Relaxed structures: amorphous SiO2/HfO2 with an oxide layer of 75% In and 25% Y

Each slab has the added oxide between SiO2 below and HfO2 above. Learned potentials melted, quenched and relaxed it. DFT then relaxed only its middle, for up to 12 steps.

A slab (Hf24In6O108Si24Y2), relaxed in r2SCAN:
164
Lattice="10.5 0 0 0 10.5 0 0 0 29" pbc="T T F"
O 6.786 10.088 5.223
O 9.535 0.22 5.428
O 4.285 0.281 5.416
O 1.712 0.873 5.351
O 4.627 8.132 5.482
O 4.343 5.45 5.73
O 7.779 2.079 5.782
O 3.583 2.873 5.775
O 2.183 6.984 5.797
Si 5.308 9.598 5.833
Si 8.001 0.454 5.961
Si 3.167 1.306 5.984
O 9.868 6.897 6.107
Si 0.483 0.132 6.163
Si 3.774 6.914 6.194
O 8.024 4.979 6.374
O 0.832 9.074 6.436
Si 4.42 4.039 6.557
Si 0.841 7.464 6.585
Si 7.532 3.424 6.706
O 5.934 3.531 6.764
Si 8.569 6.41 6.996
O 7.524 7.674 7.238
O 5.565 9.463 7.43
O 7.997 10.326 7.49
O 0.487 0.898 7.609
O 3.092 1.121 7.589
O 3.866 6.94 7.838
Si 7.041 9.083 7.992
O 8.294 2.97 8.057
O 3.903 4.361 8.072
O 1.005 6.893 8.109
O 9.058 6.115 8.507
Si 1.804 0.98 8.554
Si 3.947 5.738 8.945
Si 0.037 6.018 9.133
O 10.498 4.384 9.255
O 2.047 10.005 9.283
Si 9.026 3.564 9.406
O 6.745 8.742 9.547
O 5.353 6.374 9.65
O 1.816 2.076 9.707
O 9.484 2.227 10.183
O 7.875 4.356 10.197
O 3.11 5.37 10.272
Si 5.586 7.895 10.355
O 4.19 8.744 10.46
O 0.159 6.716 10.572
Si 2.78 9.547 10.656
Si 2.148 1.848 11.285
In 7.003 5.582 11.444
O 2.981 0.443 11.503
O 9.621 8.975 11.523
O 1.769 8.637 11.558
O 3.066 3.082 11.72
Si 0.302 7.876 11.693
Si 9.652 1.99 11.761
Si 3.331 4.684 11.769
O 6.223 7.428 11.765
O 0.738 1.695 12.08
O 8.66 0.801 12.165
O 4.999 4.728 12.209
O 9.219 3.331 12.538
O 2.394 5.424 12.763
Si 8.935 9.82 12.771
O 0.16 7.377 13.202
O 8.187 5.609 13.275
O 7.596 9.2 13.363
O 6.805 3.498 13.734
Si 8.373 4.031 13.717
Si 5.459 4.42 13.82
O 10.032 10.053 13.956
In 1.33 6.215 14.328
In 7.101 7.5 14.378
Y 1.683 9.562 14.389
O 5.806 5.828 14.535
O 4.149 3.932 14.572
O 2.817 7.709 14.613
O 3.158 0.612 15.027
O 9.219 3.674 15.059
O 5.417 8.189 15.552
In 4.836 10.095 15.574
Y 3.975 6.367 15.844
O 0.596 1.576 15.949
O 1.791 5.051 15.908
O 5.627 1.482 16.017
In 3.76 2.509 15.968
O 0.697 8.652 16.016
In 9.312 9.834 15.967
Si 9.741 2.477 16.087
O 7.975 8.271 16.108
O 8.552 1.375 16.27
O 10.166 3.32 17.461
O 4.78 3.795 17.46
O 2.414 2.913 17.637
O 5.285 9.928 17.648
O 5.244 6.563 17.684
O 2.621 6.761 17.726
Hf 6.647 1.281 17.764
O 0.052 6.582 17.755
O 2.506 10.13 17.812
O 10.419 10.122 17.825
O 7.458 3.177 17.913
Hf 1.199 4.936 17.88
O 7.718 6.415 17.91
Hf 6.634 8.249 17.868
O 7.759 10.07 17.858
Hf 1.219 1.241 18.037
Hf 1.157 8.339 18.005
Hf 6.377 4.883 18.28
O 5.022 1.499 19.079
Hf 9.021 3.138 19.316
Hf 3.809 3.178 19.256
Hf 9.17 6.561 19.316
Hf 3.897 6.707 19.344
Hf 3.941 10.106 19.264
O 10.282 1.485 19.441
Hf 9.092 10.115 19.385
O 10.264 4.78 19.469
O 5.065 8.348 19.49
O 10.267 8.343 19.529
O 2.457 4.849 19.572
O 7.756 1.336 19.74
O 2.527 1.391 19.746
O 5.023 4.888 19.746
O 7.75 8.335 19.692
O 2.515 8.379 19.746
O 7.749 4.827 19.844
O 3.638 3.117 21.427
O 8.889 3.113 21.423
O 3.639 6.615 21.425
O 8.887 6.612 21.424
O 3.638 10.114 21.426
O 8.887 10.111 21.424
O 1.11 3.113 21.622
O 6.36 3.112 21.62
O 1.11 6.614 21.62
O 6.359 6.612 21.619
O 1.11 10.114 21.621
O 6.359 10.113 21.619
Hf 2.222 1.364 21.91
Hf 7.472 1.362 21.906
Hf 2.223 4.865 21.91
Hf 7.473 4.862 21.906
Hf 2.224 8.364 21.909
Hf 7.472 8.363 21.906
Hf 4.887 3.112 23.011
Hf 10.135 3.112 23.009
Hf 4.886 6.612 23.009
Hf 10.135 6.612 23.009
Hf 4.886 10.112 23.01
Hf 10.136 10.111 23.01
O 0.781 1.362 23.433
O 3.589 1.366 23.384
O 6.031 1.362 23.432
O 8.838 1.365 23.381
O 0.779 4.863 23.431
O 3.589 4.869 23.385
O 6.031 4.861 23.431
O 8.839 4.864 23.382
O 0.781 8.363 23.433
O 3.589 8.365 23.385
O 6.032 8.362 23.429
O 8.838 8.363 23.381

A slab (Hf24In6O108Si24Y2), relaxed in r2SCAN:
164
Lattice="10.5 0 0 0 10.5 0 0 0 29" pbc="T T F"
O 10.209 9.089 5.465
O 5.078 9.391 5.53
O 7.659 10.104 5.456
O 9.969 1.146 5.553
O 5.818 1.536 5.57
O 4.571 6.675 5.646
O 2.568 8.235 5.666
O 1.618 2.688 5.816
Si 6.171 0 6.032
O 4.926 4.071 6.017
Si 9.177 10.267 5.986
O 2.42 5.132 6.057
Si 4.148 8.184 6.12
O 7.561 3.459 6.205
Si 1.2 8.951 6.18
O 1.77 10.483 6.191
Si 0.911 1.338 6.322
Si 6.017 2.934 6.41
Si 4.015 5.354 6.435
Si 1.333 4.062 6.651
O 10.188 4.301 6.657
Si 8.727 3.839 7.294
O 0.701 8.116 7.484
O 9.097 10.41 7.626
O 6.209 0.022 7.661
O 4.386 8.223 7.742
O 0.667 1.459 7.921
O 5.759 2.565 7.98
O 4.184 5.686 8.043
O 1.819 3.884 8.172
O 8.077 5.046 8.155
O 8.884 2.545 8.268
Si 9.695 1.157 8.512
Si 5.887 1.155 8.771
Si 4.749 7.035 8.803
O 6.361 6.863 9.013
Si 0.97 7.788 9.018
O 1.115 6.194 9.213
Si 1.589 4.68 9.541
Si 7.442 5.754 9.453
O 4.505 0.99 9.587
O 10.206 8.361 9.828
O 2.12 8.665 9.79
O 7.039 1.237 9.886
O 9.574 0.754 10.079
O 8.578 6.573 10.222
O 4.123 7.189 10.231
O 7.862 9.224 10.167
O 0.491 3.821 10.401
O 2.945 4.707 10.396
Si 8.069 0.252 10.585
O 7.083 4.709 10.689
Si 8.889 8.067 10.657
Si 4.1 1.114 11.156
O 2.701 0.305 11.294
Si 2.196 9.258 11.304
O 3.757 2.603 11.684
Si 3.198 4.098 11.865
Si 0.259 3.785 12.028
O 0.769 9.353 12.028
O 5.221 0.473 12.085
Si 7.847 4.721 12.144
O 6.255 8.133 12.105
O 8.154 0.436 12.189
O 9.463 4.766 12.18
In 4.53 7.073 12.197
O 8.868 8.067 12.31
O 3.053 8.53 12.524
In 10.218 0.402 12.637
O 1.738 4.153 12.619
O 4.288 4.995 12.647
O 10.244 2.397 12.7
O 7.318 3.431 13.016
Si 7.438 7.682 13.044
O 7.365 5.993 13.107
In 6.503 1.182 13.425
O 5.082 6.9 14.362
Y 5.678 4.681 14.486
O 7.378 8.477 14.503
Y 2.488 9.633 14.499
O 5.241 2.47 14.581
In 8.828 3.017 14.595
O 0.233 10.044 14.553
O 10.386 4.202 14.735
O 8.11 1.032 14.84
O 5.073 10.178 15.039
Hf 9.037 9.608 15.462
O 7.601 4.357 15.643
O 2.758 0.929 15.681
Hf 5.427 8.26 15.652
O 2.941 4.72 15.841
O 3.329 8.284 16.041
Hf 4.827 1.372 16.15
In 0.967 4.561 16.3
O 9.231 7.927 16.328
O 5.332 4.526 16.73
Si 3.789 4.34 17.149
O 6.428 2.139 17.17
O 5.919 7.016 17.221
O 9.312 10.413 17.293
O 0.875 2.673 17.42
O 3.624 2.742 17.483
O 0.983 6.355 17.457
O 6.628 9.67 17.454
Hf 2.233 1.142 17.609
Hf 7.223 4.16 17.567
O 1.409 9.658 17.604
In 7.823 7.667 17.801
Hf 2.337 7.855 17.786
O 4.056 0.261 17.977
Hf 7.738 0.948 18.128
O 8.657 2.86 18.125
O 8.638 5.646 18.185
O 3.504 5.433 18.344
O 3.901 8.077 18.985
Hf 5.148 6.328 19.137
Hf 10.298 6.294 19.129
Hf 5.284 9.677 19.12
Hf 10.373 9.751 19.088
Hf 10.344 2.621 19.178
O 9.215 8.142 19.235
O 6.33 4.747 19.386
O 1.25 1.032 19.497
O 6.454 0.741 19.629
O 9.2 0.872 19.583
O 0.621 4.476 19.575
O 1.181 7.944 19.566
O 6.42 7.951 19.62
O 10.434 2.732 21.248
O 5.185 2.734 21.252
O 5.188 6.232 21.251
O 10.439 6.235 21.251
O 5.188 9.735 21.253
O 10.437 9.736 21.251
O 2.462 2.734 21.45
O 7.713 2.732 21.448
O 2.466 6.232 21.449
O 7.715 6.233 21.446
O 2.465 9.734 21.449
O 7.714 9.733 21.455
Hf 1.352 0.982 21.734
Hf 6.602 0.983 21.737
Hf 1.352 4.483 21.735
Hf 6.601 4.483 21.735
Hf 1.354 7.983 21.735
Hf 6.603 7.982 21.736
Hf 3.937 2.733 22.839
Hf 9.189 2.732 22.835
Hf 3.94 6.231 22.838
Hf 9.188 6.232 22.836
Hf 3.939 9.733 22.837
Hf 9.192 9.732 22.839
O 5.235 0.984 23.21
O 10.487 0.984 23.208
O 5.235 4.482 23.208
O 10.484 4.482 23.206
O 5.236 7.981 23.209
O 10.486 7.984 23.207
O 2.794 0.983 23.261
O 8.046 0.985 23.263
O 2.793 4.483 23.264
O 8.043 4.483 23.259
O 2.795 7.984 23.26
O 8.045 7.98 23.262

A slab (Hf24In6O108Si24Y2), relaxed in r2SCAN:
164
Lattice="10.5 0 0 0 10.5 0 0 0 30" pbc="T T F"
O 7.376 3.233 5.465
O 6.539 0.26 5.873
Si 7.037 1.801 6.25
O 9.09 5.178 6.365
O 6.461 5.6 6.419
Si 7.638 4.477 6.506
O 8.537 1.467 6.778
O 10.352 9.984 6.835
O 4.227 7.091 6.879
O 6.605 8.215 6.938
O 5.668 2.308 6.99
O 0.634 2.072 7.059
O 10.481 7.232 7.093
Si 6.073 9.755 7.09
Si 5.798 6.813 7.248
O 4.453 9.65 7.227
Si 9.944 0.983 7.365
O 2.06 8.692 7.36
O 3.15 3.108 7.455
O 0.946 4.693 7.467
Si 10.15 5.696 7.491
Si 0.469 8.68 7.611
Si 3.575 8.362 7.697
Si 1.544 3.213 7.796
O 7.687 3.846 8.004
Si 4.573 2.698 8.116
O 6.627 10.364 8.506
O 5.784 6.479 8.856
O 9.738 0.863 8.965
O 5.279 3.87 9.031
O 9.519 5.755 8.984
O 4.537 1.378 9.072
O 0.088 8.867 9.193
O 3.736 7.984 9.286
O 1.504 2.949 9.384
Si 6.876 3.673 9.389
Si 5.978 0.838 9.637
O 6.995 2.125 9.841
Si 10.294 10.248 9.991
Si 4.781 6.983 10.063
O 7.414 4.821 10.35
Si 8.748 5.741 10.419
O 1.173 0.418 10.545
Si 1.382 2.025 10.685
O 3.821 5.867 10.754
O 8.543 7.305 10.764
O 9.23 9.873 11.143
O 5.891 0.268 11.152
O 5.643 7.631 11.271
O 0.058 2.603 11.418
O 1.458 4.837 11.42
O 2.735 2.243 11.524
O 9.493 5.073 11.682
Si 8.974 8.43 11.844
Si 2.792 5.558 11.954
Si 0.173 4.085 12.081
O 5.109 2.454 12.52
Si 5.787 0.981 12.617
O 10.38 8.056 12.561
O 2.323 6.917 12.721
Si 6.392 7.415 12.721
Si 3.564 2.828 12.774
O 7.68 8.546 12.837
O 3.456 4.437 12.942
O 7.021 5.944 12.863
O 7.199 1.225 13.411
Si 1.074 7.575 13.535
O 4.928 0.016 13.574
O 0.304 3.758 13.642
O 5.57 7.814 14.024
O 2.923 2.065 14.078
O 1.622 8.764 14.53
In 6.989 5.18 14.728
O 0.48 6.575 14.668
Si 7.652 1.786 14.912
Y 3.174 10.297 14.858
Y 6.436 9.514 15.034
Hf 1.259 2.822 15.065
O 8.064 3.344 15.06
O 8.811 0.651 15.248
O 5.167 4.94 15.499
O 1.937 4.384 15.803
O 6.387 1.405 15.888
O 8.388 5.891 16.12
O 1.704 0.947 16.223
O 4.55 9.412 16.162
Hf 1.055 7.401 16.34
O 10.241 2.576 16.403
O 2.969 7.09 16.615
Hf 3.633 5.048 16.655
O 6.963 8.175 16.734
Hf 10.015 0.516 16.854
O 10.184 8.893 16.884
Hf 9.288 4.263 17.02
In 4.936 7.761 17.405
O 10.431 6.176 17.53
O 4.002 3.233 17.614
Hf 8.575 7.456 17.577
In 5.892 2.266 17.746
O 8.383 0.676 17.948
O 7.734 3.576 17.935
In 2.649 1.662 18.136
O 4.792 5.762 18.247
O 4.448 0.697 18.366
O 2.364 5.013 18.379
O 0.68 0.8 18.782
O 10.467 3.837 18.765
O 7.931 6.098 18.862
O 8.341 8.775 19.344
O 1.033 7.762 19.374
O 5.303 8.242 19.396
Hf 0.909 5.718 19.526
O 5.814 3.262 19.637
Hf 4.006 4.478 19.643
Hf 8.046 0.365 19.841
O 2.317 2.792 19.907
Hf 7.665 4.229 19.961
In 4.485 9.976 20.036
O 8.735 2.381 20.182
Hf 0.321 2.503 20.176
Hf 0.842 9.509 20.155
In 7.013 7.436 20.309
O 6.252 0.286 20.631
O 2.533 10.345 20.58
O 9.804 0.153 20.74
O 9.629 5.279 20.668
O 2.573 5.524 20.716
O 6.143 5.541 20.695
O 0.817 4.024 22.287
O 4.311 4.025 22.286
O 7.814 4.029 22.281
O 0.812 9.275 22.284
O 4.32 9.276 22.282
O 7.81 9.277 22.284
O 0.813 1.3 22.484
O 4.316 1.3 22.477
O 7.814 1.305 22.468
O 0.816 6.55 22.479
O 4.314 6.552 22.476
O 7.813 6.553 22.477
Hf 2.563 0.187 22.767
Hf 6.066 0.185 22.766
Hf 9.562 0.187 22.768
Hf 2.565 5.435 22.772
Hf 6.063 5.437 22.767
Hf 9.564 5.438 22.767
Hf 0.814 2.773 23.871
Hf 4.316 2.769 23.869
Hf 7.814 2.771 23.863
Hf 0.814 8.021 23.867
Hf 4.316 8.021 23.867
Hf 7.813 8.022 23.868
O 2.563 4.063 24.245
O 6.062 4.062 24.237
O 9.562 4.065 24.238
O 2.564 9.314 24.236
O 6.063 9.313 24.242
O 9.559 9.314 24.239
O 2.566 1.622 24.295
O 6.069 1.62 24.292
O 9.559 1.623 24.294
O 2.566 6.873 24.295
O 6.063 6.871 24.294
O 9.564 6.873 24.293

A slab (Hf24In6O108Si24Y2), relaxed in r2SCAN:
164
Lattice="10.5 0 0 0 10.5 0 0 0 29" pbc="T T F"
O 6.931 1.698 5.17
O 6.355 4.455 5.399
O 7.755 9.486 5.394
O 8.863 3.273 5.519
O 6.727 7.056 5.669
Si 7.271 3.165 5.814
O 9.401 7.14 5.757
Si 6.895 0.259 5.971
O 0.881 2.665 6.007
O 5.298 10.439 5.974
O 4.234 6.1 6.084
Si 8.002 7.991 6.056
Si 5.842 5.8 6.215
O 1.516 6.285 6.223
O 3.029 1.208 6.592
O 3.01 3.944 6.614
Si 10.006 3.238 6.656
Si 2.876 5.554 6.808
Si 10.464 6.344 6.763
Si 2.219 2.569 6.926
O 10.113 4.796 7.102
Si 4.367 0.51 7.177
O 7.133 3.147 7.427
O 7.339 0.576 7.53
O 8.03 8.326 7.64
O 6.109 5.636 7.802
O 9.803 2.257 7.975
O 5.075 1.674 8.08
O 4.183 9.731 8.139
O 10.271 7.116 8.187
Si 6.678 1.872 8.297
O 2.779 5.827 8.407
O 1.797 2.549 8.506
Si 8.895 7.682 8.845
Si 0.424 2.002 9.134
Si 6.082 6.48 9.184
O 5.307 7.898 9.208
O 0.819 0.467 9.535
O 7.686 6.695 9.53
Si 4.24 9.045 9.57
O 7.124 2.022 9.803
Si 3.353 5.297 9.884
O 2.614 8.96 9.928
O 4.957 5.664 10.059
O 9.308 8.641 10.072
O 0.008 2.87 10.38
O 3.456 3.76 10.482
Si 1.684 10.123 10.607
O 2.184 5.948 10.815
O 4.862 9.763 10.906
Si 7.163 2.306 11.41
O 2.669 0.459 11.639
Si 9.874 8.517 11.585
O 8.311 3.443 11.69
O 0.58 9.605 11.691
O 5.694 2.91 11.771
O 10.498 7.049 11.844
Si 9.923 3.203 11.853
Si 4.244 3.555 11.906
Si 1.109 5.897 12.018
O 7.515 0.947 12.148
Si 3.91 9.999 12.238
O 0.267 4.554 12.253
O 4.359 5.038 12.618
O 3.177 8.663 12.719
O 10.208 2.002 12.83
O 8.839 8.766 12.777
O 3.315 2.706 12.952
In 6.934 9.873 13.209
O 2.03 6.242 13.347
O 4.873 0.054 13.412
Y 0.833 0.594 13.844
Si 3.486 5.625 13.83
O 6.879 8.044 14.107
O 0.482 8.835 14.467
Si 3.027 2.901 14.551
O 4.073 6.87 14.641
Hf 8.95 7.504 14.617
Hf 2.435 8.331 14.59
O 3.2 4.47 14.891
O 1.571 2.417 14.967
O 2.75 10.251 14.966
O 6.694 0.048 15.249
O 10.368 6.295 15.237
O 4.175 2.193 15.448
O 7.675 6.021 15.357
O 7.637 2.964 15.47
Hf 4.724 0.207 15.671
O 10.216 0.676 15.737
In 5.851 7.221 15.68
In 8.191 1.129 16.058
O 8.8 8.488 16.324
O 1.884 7.705 16.475
O 4.449 8.803 16.496
Hf 7.605 4.473 16.598
In 0.312 9.399 16.704
Y 0.565 2.725 17.037
O 5.569 4.777 17.035
Hf 0.654 6.075 17.055
O 1.867 4.554 17.239
O 9.596 4.519 17.253
O 5.362 1.143 17.462
In 4.294 3.109 17.487
O 6.47 7.137 17.651
O 9.11 1.785 17.796
O 2.487 2.028 17.848
O 1.897 9.752 18.049
Hf 3.246 8.21 18.21
Hf 8.161 8.095 18.333
O 9.722 6.736 18.449
O 9.756 9.444 18.545
O 7.423 4.405 18.778
O 1.821 6.852 18.792
O 7.293 9.748 19.031
Hf 5.782 5.729 19.097
O 4.249 4.343 19.219
Hf 2.432 0.702 19.329
O 4.047 9.743 19.314
Hf 5.715 0.488 19.37
Hf 9.11 0.628 19.377
Hf 9.181 5.083 19.421
In 2.315 4.92 19.451
O 0.401 4.201 19.631
O 4.321 7.06 19.622
O 0.522 1.35 19.807
O 4.125 1.73 19.911
O 7.402 1.651 19.915
O 7.587 6.817 19.884
O 2.299 0.467 21.489
O 5.801 0.467 21.488
O 9.297 0.461 21.486
O 2.293 5.715 21.486
O 5.799 5.718 21.484
O 9.302 5.711 21.484
O 2.299 2.992 21.677
O 5.798 2.993 21.675
O 9.299 2.987 21.68
O 2.299 8.242 21.678
O 5.798 8.244 21.675
O 9.3 8.238 21.677
Hf 0.549 1.873 21.969
Hf 4.048 1.876 21.97
Hf 7.547 1.874 21.971
Hf 0.548 7.122 21.971
Hf 4.047 7.127 21.967
Hf 7.548 7.125 21.965
Hf 2.298 4.459 23.068
Hf 5.799 4.46 23.066
Hf 9.299 4.458 23.069
Hf 2.299 9.709 23.07
Hf 5.8 9.71 23.069
Hf 9.299 9.707 23.069
O 0.546 0.499 23.441
O 4.049 0.501 23.44
O 7.549 0.501 23.445
O 0.546 5.749 23.445
O 4.047 5.751 23.436
O 7.548 5.752 23.437
O 0.55 3.308 23.495
O 4.049 3.31 23.495
O 7.546 3.311 23.495
O 0.549 8.558 23.497
O 4.05 8.559 23.497
O 7.548 8.559 23.492

A slab (Hf24In6O108Si24Y2), relaxed in r2SCAN:
164
Lattice="10.5 0 0 0 10.5 0 0 0 29" pbc="T T F"
O 0.493 5.216 5.215
O 2.573 7.153 5.403
O 10.473 7.84 5.658
O 10.097 2.412 5.818
Si 1.056 6.641 5.84
O 5.292 7.533 5.922
O 3.752 9.564 5.955
O 7.954 8.522 6.068
Si 0.107 3.94 6.207
O 7.368 5.939 6.282
Si 3.743 7.962 6.255
O 5.491 1.182 6.421
Si 6.806 7.455 6.538
O 10.063 10.273 6.545
Si 9.496 8.738 6.61
O 2.925 1.389 6.694
Si 4.159 0.345 6.847
Si 9.605 1.288 6.927
O 1.523 3.655 6.911
O 8.011 1.134 6.955
O 6.892 3.44 7.075
O 9.396 4.462 7.145
Si 7.82 4.749 7.308
Si 6.64 1.864 7.352
O 1.114 6.364 7.432
Si 2.595 2.684 7.584
O 3.295 7.754 7.819
O 3.906 3.559 7.904
O 6.683 7.696 8.15
O 9.544 8.254 8.171
O 10.08 1.79 8.421
O 5.128 5.672 8.371
O 4.412 10.347 8.383
Si 2.109 6.927 8.564
O 7.615 5.301 8.826
O 6.284 1.548 8.918
O 2.072 2.208 9.021
Si 4.027 4.717 9.024
Si 6.416 6.373 9.034
O 2.706 5.616 9.3
Si 0.578 2.215 9.635
O 1.278 7.888 9.566
Si 10.166 8.143 9.642
Si 5.238 0.488 9.667
O 0.03 3.561 10.31
O 9.794 9.491 10.44
O 5.903 9.699 10.408
O 4.532 4.363 10.545
O 9.506 6.939 10.502
O 6.23 6.498 10.64
O 4.375 1.363 10.713
O 0.731 1.086 10.794
Si 10.143 0.153 11.486
Si 5.226 5.464 11.573
In 5.567 8.355 11.813
O 8.89 1.093 11.892
Si 9.251 6.959 12.106
In 9.931 3.616 12.225
O 4.377 6.638 12.238
In 5.014 2.434 12.289
O 8.049 8.034 12.442
O 6.074 4.452 12.488
O 8.915 5.446 12.595
O 0.193 7.434 12.826
O 6.44 1.07 12.863
O 0.208 10.047 12.867
Si 7.961 1.328 13.254
O 0.809 2.992 13.527
O 8.325 2.895 13.554
Si 0.686 8.737 13.656
O 4.061 3.217 13.899
O 5.678 8.431 13.882
O 2.263 9.095 13.969
O 8.462 0.13 14.308
Y 7.4 4.782 14.279
Hf 7.561 8.769 14.338
O 8.176 6.902 14.788
O 4.25 0.454 14.967
O 10.343 8.603 15.101
Si 2.796 10.212 15.117
O 0.167 5.078 15.231
Si 4.176 3.914 15.332
O 1.645 0.82 15.36
Hf 0.91 3.225 15.412
O 5.263 5.172 15.396
O 6.633 1.698 15.59
O 2.708 4.435 15.825
In 10.165 0.14 15.895
Y 4.888 7.465 15.868
O 9.759 2.161 16.036
Hf 9.694 6.489 16.018
Si 5.166 1.259 16.095
O 6.759 8.731 16.184
O 3.098 9.137 16.316
O 8.298 4.882 16.374
O 4.426 2.693 16.453
In 7.943 2.057 17.14
O 5.337 0.336 17.447
O 8.565 10.425 17.517
O 0.886 3.64 17.623
O 3.408 6.943 17.625
O 0.723 6.962 17.57
O 0.721 10.09 17.73
In 2.231 5.177 17.842
O 6.045 6.908 17.796
O 8.639 7.118 17.767
O 6.591 3.492 17.999
Hf 2.093 8.571 18.027
Hf 7.414 5.314 18.132
Hf 7.478 8.786 18.104
O 9.063 1.995 18.932
O 3.868 4.976 19.139
O 3.727 1.838 19.246
O 3.688 8.877 19.239
Hf 10.039 0.151 19.267
Hf 10.433 3.418 19.346
O 9.047 5.081 19.261
Hf 4.736 6.899 19.325
Hf 4.762 0.194 19.382
Hf 5.055 3.299 19.358
Hf 10.1 6.98 19.384
O 9.018 8.823 19.525
O 6.214 8.8 19.683
O 1.025 5.322 19.798
O 1.056 8.492 19.801
O 6.217 1.605 19.871
O 0.874 1.657 19.866
O 6.223 5.344 19.855
O 5.064 3.471 21.462
O 10.316 3.466 21.451
O 5.064 6.967 21.462
O 10.313 6.965 21.452
O 5.064 10.467 21.459
O 10.315 10.464 21.455
O 7.595 3.463 21.647
O 7.594 10.463 21.646
O 2.346 3.462 21.656
O 2.345 6.965 21.657
O 7.591 6.961 21.654
O 2.344 10.464 21.659
Hf 1.232 1.713 21.941
Hf 6.479 1.713 21.937
Hf 1.232 5.213 21.937
Hf 6.477 5.211 21.945
Hf 1.231 8.713 21.94
Hf 6.479 8.713 21.939
Hf 3.817 3.463 23.048
Hf 9.067 3.461 23.036
Hf 3.817 6.964 23.049
Hf 9.068 6.96 23.038
Hf 3.818 10.463 23.047
Hf 9.065 10.461 23.038
O 5.114 1.717 23.414
O 10.363 1.716 23.412
O 5.114 5.214 23.423
O 10.363 5.211 23.409
O 5.116 8.716 23.418
O 10.364 8.71 23.412
O 2.672 1.714 23.473
O 7.921 1.711 23.46
O 2.671 5.214 23.468
O 7.922 5.209 23.466
O 2.673 8.714 23.472
O 7.923 8.714 23.461

A slab (Hf24In6O108Si24Y2), relaxed in r2SCAN:
164
Lattice="10.5 0 0 0 10.5 0 0 0 29" pbc="T T F"
O 1.396 0.926 5.232
O 4.021 1.155 5.274
O 2.792 8.955 5.279
O 6.609 2.054 5.428
O 0.823 3.657 5.537
Si 2.76 0.124 5.692
O 9.337 1.757 5.679
O 4.261 6.503 5.729
O 4.731 3.863 5.802
Si 0.438 2.083 5.922
Si 5.057 2.26 5.96
O 1.676 6.366 6.127
Si 2.963 7.455 6.11
O 9.622 5.495 6.339
Si 7.914 2.068 6.433
Si 0.707 5.04 6.476
Si 5.08 5.308 6.527
O 6.716 5.609 6.54
O 8.079 3.522 7.137
Si 8.201 5.135 7.109
O 2.84 0.066 7.312
O 0.707 1.94 7.504
O 7.493 1.018 7.623
O 5.08 1.998 7.573
O 3.342 8.028 7.587
O 5.368 9.921 7.886
O 1.086 4.467 7.988
O 4.499 5.243 8.056
Si 3.788 9.513 8.08
Si 6.01 0.874 8.302
O 8.447 5.785 8.566
Si 0.792 3.009 8.707
O 2.134 2.701 9.542
Si 4.875 5.029 9.592
O 10.039 2.857 9.709
O 8.883 8.296 9.7
O 3.732 9.53 9.718
O 5.96 3.845 9.784
O 6.048 1.189 9.869
Si 8.746 6.681 9.901
O 5.392 6.46 10.046
O 9.012 0.449 10.27
O 3.619 4.652 10.543
O 10.164 6.136 10.465
Si 6.325 2.566 10.695
O 0.59 9.406 10.7
Si 9.49 9.444 10.717
Si 9.277 1.948 10.815
Si 2.549 3.51 10.862
O 7.871 2.688 11.075
O 7.688 6.488 11.13
Si 4.472 9.236 11.149
O 5.951 8.576 11.251
O 1.248 4.306 11.425
Si 6.142 6.948 11.406
Si 0.423 5.664 11.793
O 2.946 2.385 11.926
O 3.493 8.193 11.92
O 4.47 0.127 11.969
O 5.482 2.481 12.057
O 9.961 1.87 12.314
In 1.714 9.116 12.33
O 8.935 9.217 12.258
O 1.235 6.897 12.474
Si 4.191 1.574 12.575
O 5.453 6.229 12.684
O 9.947 5.164 12.997
O 2.304 0.354 13.423
In 3.456 6.536 13.432
In 0.503 3.312 13.591
In 9.002 0.276 13.662
O 2.371 4.271 13.812
O 7.426 7.417 13.894
Y 9.692 7.398 13.936
O 0.325 9.447 14.036
O 4.348 1.845 14.185
O 6.595 10.036 14.225
Si 1.316 0.146 14.671
O 2.957 8.029 14.726
O 0.282 1.446 14.834
Si 7.127 8.665 14.87
O 4.421 5.456 15.025
O 8.144 1.598 15.055
Hf 3.691 3.618 15.13
Y 6.553 5.78 15.189
In 6.075 1.207 15.378
O 0.77 6.598 15.419
O 8.662 9.005 15.409
O 10.164 3.885 15.539
O 8.825 6.09 15.711
O 5.707 3.271 15.903
Si 10.275 5.467 16.022
O 6.145 7.974 15.999
O 1.824 10.174 16.098
O 2.243 3.018 16.283
Hf 9.483 2.128 16.523
Hf 2.286 8.253 16.524
O 10.084 0.395 17.319
O 5.395 0.638 17.272
O 6.905 5.221 17.419
In 9.29 8.977 17.449
O 0.359 5.226 17.55
O 3.64 7.086 17.529
Hf 5.426 8.824 17.746
O 7.751 2.276 17.768
O 3.577 9.54 17.768
O 7.338 9.624 17.831
Hf 5.93 3.48 17.907
O 3.951 4.281 17.862
O 0.676 7.972 17.915
Hf 1.855 3.688 18.043
O 0.058 2.682 18.254
O 8.856 7.459 18.829
Hf 3.868 0.678 19.008
Hf 7.153 0.737 19.03
Hf 4.047 5.954 19.048
O 2.384 2.085 19.052
Hf 7.389 6.143 19.144
O 5.713 7.335 19.078
Hf 0.47 0.882 19.152
Hf 0.113 6.414 19.158
O 5.507 2.086 19.308
O 2.057 5.284 19.514
O 9.111 0.025 19.646
O 5.726 4.819 19.635
O 9.1 5.077 19.648
O 5.514 10.014 19.629
O 2.023 10.2 19.659
O 0.335 0.908 21.258
O 3.844 0.908 21.26
O 7.334 0.909 21.26
O 0.339 6.159 21.257
O 3.842 6.157 21.259
O 7.337 6.159 21.259
O 0.339 3.628 21.447
O 3.841 3.627 21.449
O 7.343 3.629 21.45
O 0.335 8.88 21.461
O 3.838 8.879 21.458
O 7.333 8.878 21.459
Hf 2.09 4.742 21.735
Hf 5.591 4.745 21.735
Hf 9.09 4.743 21.737
Hf 2.086 9.99 21.742
Hf 5.586 9.995 21.747
Hf 9.083 9.991 21.744
Hf 0.337 2.156 22.841
Hf 3.839 2.156 22.842
Hf 7.339 2.157 22.844
Hf 0.335 7.402 22.847
Hf 3.837 7.403 22.847
Hf 7.333 7.403 22.848
O 2.087 0.856 23.214
O 5.587 0.86 23.223
O 9.084 0.857 23.216
O 2.086 6.103 23.213
O 5.588 6.105 23.217
O 9.087 6.105 23.215
O 2.088 3.298 23.26
O 5.589 3.303 23.262
O 9.091 3.301 23.266
O 2.086 8.546 23.27
O 5.584 8.55 23.276
O 9.083 8.547 23.271
